Relaxed point defects in SiC2Be2 (P-4m2)

Each is one defect in a periodic cell, named by the atoms that it adds and removes. Nearby atoms may have rearranged, and its site needn't be the most stable one. Unless it was free, the lattice is the bulk crystal's, which may come from another functional.

One interstitial H atom (Be40C40HSi20), relaxed in r2SCAN with the lattice free:
101
Lattice="6.1151 0 0.0059 6.1151 6.1287 0.0059 -15.2667 -15.3218 21.8473" pbc="T T T"
C 3.033 1.522 1.083
C 6.094 1.522 1.091
C 6.095 4.586 1.084
C 9.146 4.586 1.08
Si 4.557 1.522 2.17
Si 7.625 1.522 2.182
Si 7.622 4.586 2.174
Si 10.674 4.586 2.161
C 1.51 -0.013 3.284
C 4.55 -0.017 3.266
C 4.55 3.06 3.266
C 7.625 3.057 3.29
Si -0.045 -2.992 4.297
Si -0.045 -0.093 4.297
Si 3.045 -0.015 4.352
Si 9.161 3.058 4.358
H 7.244 1.522 5.233
C -0.009 -1.543 5.54
C 3.058 -1.543 5.537
C 6.155 1.522 5.463
C 3.083 1.522 5.554
Be 1.541 -1.543 6.486
Be 4.581 -1.543 6.499
Be 4.602 1.522 6.568
Be -4.5 -4.607 6.693
Be -3.038 -3.056 6.66
Be 0.003 -3.023 6.682
Be 0.003 -0.062 6.682
Be 3.077 -0.029 6.666
C -1.512 -3.081 7.673
C 1.534 -3.079 7.684
C 1.534 -0.007 7.684
C 4.603 -0.005 7.679
Be -1.513 -1.543 8.747
Be -6.107 -6.139 8.792
Be -3.044 -6.139 8.787
Be -4.582 -4.607 8.805
Be -1.518 -4.607 8.762
Be -3.044 -3.075 8.787
Be 0.008 -3.075 8.798
Be 1.539 -1.543 8.752
C -3.048 -4.607 9.841
C 0.007 -4.607 9.849
C 0.01 -1.543 9.841
C 3.069 -1.543 9.837
Be -6.107 -6.141 10.937
Be -3.048 -6.141 10.936
Be -1.52 -4.607 10.945
Be -3.048 -3.073 10.936
Be 0.008 -3.073 10.943
Be -1.519 -1.543 10.936
Be 1.537 -1.543 10.938
Be -4.578 -4.607 10.954
C -4.578 -6.14 12
C -1.522 -6.14 12.002
C -1.522 -3.074 12.002
C 1.537 -3.074 12.006
Be -7.638 -7.671 13.119
Be -4.579 -7.671 13.122
Be -6.109 -6.14 13.075
Be -3.05 -6.14 13.077
Be -4.579 -4.607 13.127
Be -1.522 -4.607 13.126
Be -3.05 -3.074 13.077
Be 0.006 -3.074 13.081
C -6.11 -7.671 14.159
C -3.052 -7.671 14.163
C -3.052 -4.607 14.163
C 0.006 -4.607 14.165
Be -9.168 -9.203 15.178
Be -6.111 -9.203 15.181
Be -6.111 -6.14 15.181
Be -3.053 -6.14 15.184
Be -10.697 -10.736 15.354
Be -7.639 -10.736 15.356
Be -7.639 -7.671 15.355
Be -4.581 -7.671 15.358
C -7.64 -9.204 16.307
C -4.583 -9.204 16.309
C -4.583 -6.139 16.309
C -1.525 -6.139 16.312
Si -6.112 -9.204 17.479
Si -3.055 -9.204 17.481
Si -3.055 -6.139 17.481
Si 0.003 -6.139 17.485
C -9.171 -10.736 18.552
C -6.113 -10.736 18.557
C -6.113 -7.671 18.555
C -3.056 -7.671 18.558
Si -7.644 -10.736 19.653
Si -4.584 -10.736 19.657
Si -4.586 -7.671 19.656
Si -1.528 -7.671 19.657
C -10.701 -12.269 20.741
C -7.645 -12.269 20.742
C -7.645 -9.202 20.742
C -4.586 -9.203 20.747
Si -9.172 -12.268 21.834
Si -6.118 -12.271 21.833
Si -6.118 -9.201 21.833
Si -3.057 -9.204 21.839
